Relaxed structures: P4mm BaTiO3(210) on P-3m1 CaI2(0001)

2 cells of BaTiO3(210) on 4 of CaI2(0001), with [001] along [1-100]; the film is strained by +0.6% and −4.1% in the plane and +2.6% along its normal. The learned potential PET-MAD placed the film on the substrate, for up to three pairs of terminations. DFT then relaxed up to 6 Å on each side of the interface, with the rest of the substrate held and the rest of the film rigid, and the same atoms of each slab alone.

The interface (22 Ba, 12 Ca, 24 I, 66 O and 22 Ti atoms), relaxed in r2SCAN+rVV10:
146
Lattice="0 7.7468 0 -8.9453 0 0 0 0 53.76" pbc="T T F"
I -6.711 1.289 6.973
I -2.238 1.289 6.973
I -4.475 5.162 6.973
I -0.002 5.162 6.973
Ca -6.713 3.868 8.739
Ca -2.24 3.868 8.739
Ca -4.476 7.742 8.739
Ca -0.004 7.742 8.739
I -4.473 2.583 10.516
I -0.001 2.583 10.516
I -6.71 6.456 10.516
I -2.237 6.456 10.516
I -6.709 1.291 13.98
I -2.236 1.291 13.98
I -4.473 5.165 13.98
I 0 5.165 13.98
Ca -4.473 0 15.76
Ca 0 0 15.76
Ca -6.709 3.873 15.76
Ca -2.236 3.873 15.76
I -4.473 2.582 17.539
I 0 2.582 17.539
I -6.709 6.456 17.539
I -2.236 6.456 17.539
I -6.753 1.303 20.897
I -2.232 1.439 20.921
I -4.456 5.153 20.906
I -0.023 5.288 20.937
Ca -4.453 0.032 22.561
Ca -6.749 3.894 22.598
Ca -0.082 0.127 22.737
Ca -2.18 3.987 22.768
I -6.712 6.521 24.4
I -2.336 6.574 24.448
I -4.488 2.632 24.454
I -8.868 2.69 24.519
O -1.45 2.734 27.378
O -1.403 6.613 27.437
Ba -5.74 0.792 27.493
Ba -5.729 4.669 27.494
O -3.227 0.791 28.139
O -3.222 4.679 28.137
O -7.373 2.734 28.273
O -7.372 6.607 28.281
Ti -2.876 2.733 28.361
Ti -2.865 6.61 28.378
Ba -0.285 0.802 28.918
Ba -0.284 4.665 28.897
O -4.85 2.734 29.05
O -4.851 6.607 29.056
Ti -6.655 2.735 29.979
O -2.086 2.735 30.037
Ti -6.656 6.607 29.979
O -6.564 0.799 30.056
O -6.563 4.67 30.056
O -2.097 6.608 30.058
O -8.346 2.735 30.925
O -8.349 6.607 30.927
Ba -3.92 0.801 30.956
Ba -3.919 4.673 30.956
O -1.147 0.798 31.817
O -1.148 4.669 31.818
O -5.628 2.735 31.878
Ti -1.212 2.742 31.854
O -5.627 6.608 31.879
Ti -1.212 6.614 31.858
Ba -7.476 0.801 32.743
O -2.895 2.735 32.693
Ba -7.476 4.674 32.743
O -2.895 6.608 32.7
Ti -4.891 2.744 33.595
Ti -4.891 6.617 33.595
O -4.694 0.795 33.67
O -0.255 2.733 33.717
O -4.694 4.669 33.67
O -0.255 6.607 33.717
Ba -2.125 0.802 34.54
O -6.493 2.732 34.545
Ba -2.125 4.675 34.54
O -6.493 6.606 34.545
Ti -8.469 2.744 35.419
Ti -8.469 6.617 35.419
O -8.272 0.795 35.494
O -3.833 2.733 35.541
O -8.272 4.669 35.494
O -3.833 6.607 35.541
Ba -5.703 0.802 36.364
O -1.126 2.732 36.369
Ba -5.703 4.675 36.364
O -1.126 6.606 36.369
Ti -3.102 2.744 37.243
Ti -3.102 6.617 37.243
O -2.905 0.795 37.318
O -2.905 4.669 37.318
O -7.411 2.733 37.365
O -7.411 6.607 37.365
Ba -0.336 0.802 38.188
O -4.704 2.732 38.193
Ba -0.336 4.675 38.188
O -4.704 6.606 38.193
O -6.483 0.795 39.142
Ti -6.68 2.744 39.067
O -6.483 4.669 39.142
Ti -6.68 6.617 39.067
O -2.044 2.733 39.189
O -2.044 6.607 39.189
Ba -3.914 0.802 40.012
O -8.282 2.732 40.017
Ba -3.914 4.675 40.012
O -8.282 6.606 40.017
Ti -1.313 2.744 40.891
Ti -1.313 6.617 40.891
O -1.116 0.795 40.966
O -5.622 2.733 41.013
O -1.116 4.669 40.966
O -5.622 6.607 41.013
O -2.977 2.735 41.828
O -2.977 6.609 41.828
Ba -7.553 0.8 41.894
Ba -7.553 4.673 41.894
Ti -4.868 2.736 42.668
O -0.332 2.736 42.676
Ti -4.868 6.609 42.668
O -0.332 6.609 42.676
O -4.659 0.799 42.867
O -4.659 4.673 42.867
Ba -1.945 0.797 43.587
Ba -1.945 4.67 43.587
O -6.44 2.736 43.664
O -6.44 6.61 43.664
O -8.268 0.8 44.52
O -8.268 4.674 44.52
Ti -8.216 2.736 44.781
Ti -8.216 6.609 44.781
O -3.771 2.737 44.901
O -3.771 6.61 44.901
O -1.135 2.735 45.511
O -1.135 6.609 45.511
Ba -5.647 0.799 45.565
Ba -5.647 4.673 45.565
O -7.241 2.735 46.22
O -7.241 6.609 46.22
Ti -2.687 2.732 46.297
Ti -2.687 6.606 46.297
O -2.981 0.803 46.784
O -2.981 4.676 46.784

The strained slab of P4mm BaTiO3(210) alone (22 Ba, 66 O and 22 Ti atoms), relaxed in r2SCAN+rVV10:
110
Lattice="0 7.7468 0 -8.9453 0 0 0 0 33.6" pbc="T T F"
O -1.409 2.743 7.096
O -1.409 6.617 7.096
Ba -5.724 0.807 7.226
Ba -5.723 4.68 7.226
O -3.216 0.807 7.828
O -3.216 4.68 7.828
O -7.349 2.743 7.97
O -7.349 6.617 7.97
Ti -2.845 2.744 8.06
Ti -2.845 6.617 8.06
Ba -0.274 0.807 8.603
Ba -0.274 4.68 8.602
O -4.836 2.743 8.741
O -4.836 6.617 8.741
O -6.544 0.806 9.748
Ti -6.645 2.744 9.691
O -2.071 2.743 9.74
O -6.544 4.68 9.748
Ti -6.645 6.617 9.691
O -2.071 6.616 9.74
O -8.325 2.743 10.62
O -8.325 6.616 10.62
Ba -3.898 0.808 10.651
Ba -3.898 4.681 10.651
O -1.13 0.805 11.512
O -1.13 4.678 11.512
O -5.614 2.743 11.569
Ti -1.201 2.746 11.559
O -5.614 6.616 11.569
Ti -1.201 6.62 11.559
Ba -7.465 0.808 12.449
O -2.883 2.742 12.39
Ba -7.465 4.682 12.449
O -2.883 6.616 12.39
Ti -4.878 2.751 13.293
Ti -4.878 6.625 13.293
O -4.681 0.803 13.368
O -0.242 2.741 13.414
O -4.681 4.676 13.368
O -0.242 6.614 13.414
Ba -2.112 0.809 14.238
O -6.48 2.739 14.242
Ba -2.112 4.683 14.238
O -6.48 6.613 14.242
Ti -8.456 2.751 15.117
Ti -8.456 6.625 15.117
O -8.259 0.803 15.192
O -3.82 2.741 15.238
O -8.259 4.676 15.192
O -3.82 6.614 15.238
Ba -5.69 0.809 16.061
O -1.113 2.739 16.066
Ba -5.69 4.683 16.061
O -1.113 6.613 16.066
Ti -3.089 2.751 16.941
Ti -3.089 6.625 16.941
O -2.892 0.803 17.016
O -2.892 4.676 17.016
O -7.398 2.741 17.062
O -7.398 6.614 17.062
Ba -0.323 0.809 17.885
O -4.691 2.739 17.89
Ba -0.323 4.683 17.885
O -4.691 6.613 17.89
O -6.47 0.803 18.84
Ti -6.667 2.751 18.765
O -6.47 4.676 18.84
Ti -6.667 6.625 18.765
O -2.031 2.741 18.886
O -2.031 6.614 18.886
Ba -3.901 0.809 19.709
O -8.269 2.739 19.714
Ba -3.901 4.683 19.709
O -8.269 6.613 19.714
Ti -1.3 2.751 20.589
Ti -1.3 6.625 20.589
O -1.103 0.803 20.664
O -5.609 2.741 20.71
O -1.103 4.676 20.664
O -5.609 6.614 20.71
O -2.964 2.743 21.526
O -2.964 6.616 21.526
Ba -7.539 0.807 21.591
Ba -7.539 4.681 21.591
Ti -4.855 2.743 22.365
O -0.318 2.743 22.373
Ti -4.855 6.617 22.365
O -0.318 6.617 22.373
O -4.645 0.807 22.564
O -4.645 4.68 22.564
Ba -1.932 0.804 23.285
Ba -1.932 4.678 23.285
O -6.426 2.744 23.362
O -6.426 6.617 23.362
O -8.254 0.808 24.217
O -8.254 4.681 24.217
Ti -8.203 2.743 24.478
Ti -8.203 6.617 24.478
O -3.758 2.744 24.599
O -3.758 6.618 24.599
O -1.122 2.743 25.209
O -1.122 6.616 25.209
Ba -5.634 0.807 25.263
Ba -5.634 4.68 25.263
O -7.227 2.743 25.918
O -7.227 6.616 25.918
Ti -2.673 2.74 25.995
Ti -2.673 6.613 25.995
O -2.967 0.81 26.482
O -2.967 4.684 26.482

The interface (22 Ba, 12 Ca, 24 I, 66 O and 22 Ti atoms), relaxed in r2SCAN+rVV10:
146
Lattice="0 7.7468 0 -8.9453 0 0 0 0 53.76" pbc="T T F"
I -6.711 1.289 7.227
I -2.238 1.289 7.227
I -4.475 5.162 7.227
I -0.002 5.162 7.227
Ca -6.713 3.868 8.993
Ca -2.24 3.868 8.993
Ca -4.476 7.742 8.993
Ca -0.004 7.742 8.993
I -4.473 2.583 10.77
I -0.001 2.583 10.77
I -6.71 6.456 10.77
I -2.237 6.456 10.77
I -6.709 1.291 14.235
I -2.236 1.291 14.235
I -4.473 5.165 14.235
I 0 5.165 14.235
Ca -4.473 0 16.014
Ca 0 0 16.014
Ca -6.709 3.873 16.014
Ca -2.236 3.873 16.014
I -4.473 2.582 17.793
I 0 2.582 17.793
I -6.709 6.456 17.793
I -2.236 6.456 17.793
I -2.234 1.346 21.201
I -6.721 1.351 21.191
I -4.459 5.211 21.162
I -8.923 5.321 21.183
Ca -4.497 0.028 22.928
Ca -6.722 3.96 22.926
Ca -2.167 3.967 22.911
Ca -0.008 0.121 23.036
I -4.421 2.655 24.636
I -8.907 2.711 24.707
I -6.716 6.515 24.749
I -2.299 6.518 24.746
O -4.93 0.711 27.318
O -4.931 4.635 27.32
Ti -5.223 2.68 27.714
O -0.735 2.677 27.744
Ti -5.233 6.551 27.747
O -0.68 6.553 27.719
Ba -2.303 0.731 28.432
O -6.8 2.677 28.443
Ba -2.302 4.625 28.431
O -6.797 6.551 28.504
Ti -8.723 2.679 29.193
O -4.161 2.676 29.16
O -4.155 6.55 29.203
Ti -8.712 6.553 29.189
O -8.613 0.746 29.463
O -8.614 4.61 29.462
O -1.492 2.678 30.314
O -1.491 6.551 30.3
Ba -5.986 0.748 30.359
Ba -5.986 4.611 30.359
O -3.217 0.742 31.143
O -3.217 4.612 31.143
O -7.652 2.678 31.269
Ti -3.191 2.68 31.289
O -7.653 6.551 31.274
Ti -3.207 6.553 31.269
O -4.929 2.677 32.024
O -4.931 6.551 32.025
Ba -0.531 0.74 32.072
Ba -0.531 4.621 32.072
O -6.747 0.738 33.035
Ti -6.944 2.686 32.96
O -6.747 4.611 33.035
Ti -6.944 6.559 32.96
O -2.308 2.676 33.081
O -2.308 6.549 33.081
Ba -4.178 0.744 33.905
O -8.546 2.674 33.909
Ba -4.178 4.617 33.905
O -8.546 6.548 33.909
Ti -1.577 2.686 34.784
Ti -1.577 6.559 34.784
O -1.38 0.738 34.859
O -5.886 2.676 34.905
O -1.38 4.611 34.859
O -5.886 6.549 34.905
Ba -7.756 0.744 35.729
O -3.179 2.674 35.733
Ba -7.756 4.617 35.729
O -3.179 6.548 35.733
Ti -5.155 2.686 36.608
Ti -5.155 6.559 36.608
O -4.958 0.738 36.683
O -0.519 2.676 36.73
O -4.958 4.611 36.683
O -0.519 6.549 36.73
Ba -2.389 0.744 37.553
O -6.757 2.674 37.557
Ba -2.389 4.617 37.553
O -6.757 6.548 37.557
Ti -8.733 2.686 38.432
Ti -8.733 6.559 38.432
O -8.536 0.738 38.507
O -8.536 4.611 38.507
O -4.097 2.676 38.553
O -4.097 6.549 38.553
Ba -5.967 0.744 39.377
O -1.39 2.674 39.381
Ba -5.967 4.617 39.377
O -1.39 6.548 39.381
O -3.169 0.738 40.331
Ti -3.366 2.686 40.256
O -3.169 4.611 40.331
Ti -3.366 6.559 40.256
O -7.675 2.676 40.377
O -7.675 6.549 40.377
Ba -0.6 0.744 41.2
O -4.968 2.674 41.205
Ba -0.6 4.617 41.2
O -4.968 6.548 41.205
Ti -6.938 2.683 42.111
O -2.312 2.678 42.137
Ti -6.938 6.557 42.111
O -2.312 6.551 42.137
O -6.759 0.739 42.153
O -6.759 4.612 42.153
Ba -4.118 0.741 42.981
O -8.538 2.677 43.033
Ba -4.118 4.614 42.981
O -8.538 6.55 43.033
O -1.39 0.742 43.912
O -5.871 2.678 43.94
Ti -1.473 2.678 43.922
O -1.39 4.615 43.912
O -5.871 6.551 43.94
Ti -1.473 6.551 43.922
O -3.13 2.677 44.886
O -3.13 6.55 44.886
Ba -7.754 0.742 45.048
Ba -7.754 4.616 45.048
Ti -5.159 2.681 45.624
Ti -5.159 6.555 45.624
O -0.651 2.679 45.692
O -0.651 6.552 45.692
O -4.734 0.741 45.89
O -4.734 4.614 45.89
Ba -2.191 0.74 46.446
Ba -2.191 4.614 46.446
O -6.612 2.679 46.547
O -6.612 6.553 46.547

The strained slab of P4mm BaTiO3(210) alone (22 Ba, 66 O and 22 Ti atoms), relaxed in r2SCAN+rVV10:
110
Lattice="0 7.7468 0 -8.9453 0 0 0 0 33.6" pbc="T T F"
O -4.92 0.745 7.142
O -4.92 4.618 7.143
Ti -5.225 2.682 7.602
O -0.711 2.682 7.609
Ti -5.225 6.556 7.602
O -0.711 6.556 7.609
Ba -2.292 0.745 8.302
Ba -2.292 4.619 8.302
O -6.787 2.682 8.354
O -6.787 6.556 8.354
O -4.158 2.682 9.043
O -4.158 6.555 9.043
Ti -8.717 2.682 9.059
Ti -8.716 6.556 9.059
O -8.608 0.745 9.34
O -8.608 4.619 9.34
Ba -5.983 0.746 10.242
O -1.487 2.682 10.187
Ba -5.983 4.62 10.242
O -1.487 6.555 10.187
O -3.212 0.744 11.022
O -3.212 4.618 11.022
O -7.643 2.682 11.154
Ti -3.186 2.683 11.166
O -7.643 6.555 11.154
Ti -3.186 6.557 11.165
Ba -0.521 0.747 11.949
O -4.921 2.681 11.904
Ba -0.521 4.62 11.949
O -4.921 6.555 11.904
Ti -6.935 2.69 12.841
Ti -6.935 6.563 12.841
O -6.738 0.742 12.916
O -6.738 4.615 12.916
O -2.299 2.68 12.962
O -2.299 6.553 12.962
Ba -4.169 0.748 13.786
O -8.537 2.678 13.79
Ba -4.169 4.621 13.786
O -8.537 6.552 13.79
O -1.371 0.742 14.74
Ti -1.568 2.69 14.665
O -1.371 4.615 14.74
Ti -1.568 6.563 14.665
O -5.877 2.68 14.786
O -5.877 6.553 14.786
Ba -7.747 0.748 15.609
O -3.17 2.678 15.614
Ba -7.747 4.621 15.609
O -3.17 6.552 15.614
Ti -5.146 2.69 16.489
Ti -5.146 6.563 16.489
O -4.949 0.742 16.564
O -0.51 2.68 16.61
O -4.949 4.615 16.564
O -0.51 6.553 16.61
Ba -2.38 0.748 17.433
O -6.748 2.678 17.438
Ba -2.38 4.621 17.433
O -6.748 6.552 17.438
Ti -8.724 2.69 18.313
Ti -8.724 6.563 18.313
O -8.527 0.742 18.388
O -4.088 2.68 18.434
O -8.527 4.615 18.388
O -4.088 6.553 18.434
Ba -5.958 0.748 19.257
O -1.381 2.678 19.262
Ba -5.958 4.621 19.257
O -1.381 6.552 19.262
Ti -3.357 2.69 20.137
Ti -3.357 6.563 20.137
O -3.16 0.742 20.212
O -3.16 4.615 20.212
O -7.666 2.68 20.258
O -7.666 6.553 20.258
Ba -0.591 0.748 21.081
O -4.959 2.678 21.086
Ba -0.591 4.621 21.081
O -4.959 6.552 21.086
O -6.749 0.743 22.034
Ti -6.929 2.687 21.992
O -2.303 2.682 22.018
O -6.749 4.616 22.034
Ti -6.929 6.561 21.992
O -2.303 6.555 22.018
Ba -4.109 0.745 22.861
O -8.529 2.681 22.914
Ba -4.109 4.618 22.861
O -8.529 6.554 22.914
O -1.38 0.746 23.793
O -5.861 2.681 23.821
Ti -1.463 2.682 23.802
O -1.38 4.619 23.793
O -5.861 6.555 23.821
Ti -1.463 6.555 23.802
O -3.121 2.681 24.767
O -3.121 6.554 24.767
Ba -7.745 0.746 24.929
Ba -7.745 4.62 24.929
Ti -5.149 2.685 25.505
Ti -5.149 6.559 25.505
O -0.642 2.683 25.573
O -0.642 6.556 25.573
O -4.725 0.744 25.771
O -4.725 4.618 25.771
Ba -2.182 0.744 26.327
Ba -2.182 4.618 26.327
O -6.602 2.683 26.428
O -6.602 6.557 26.428
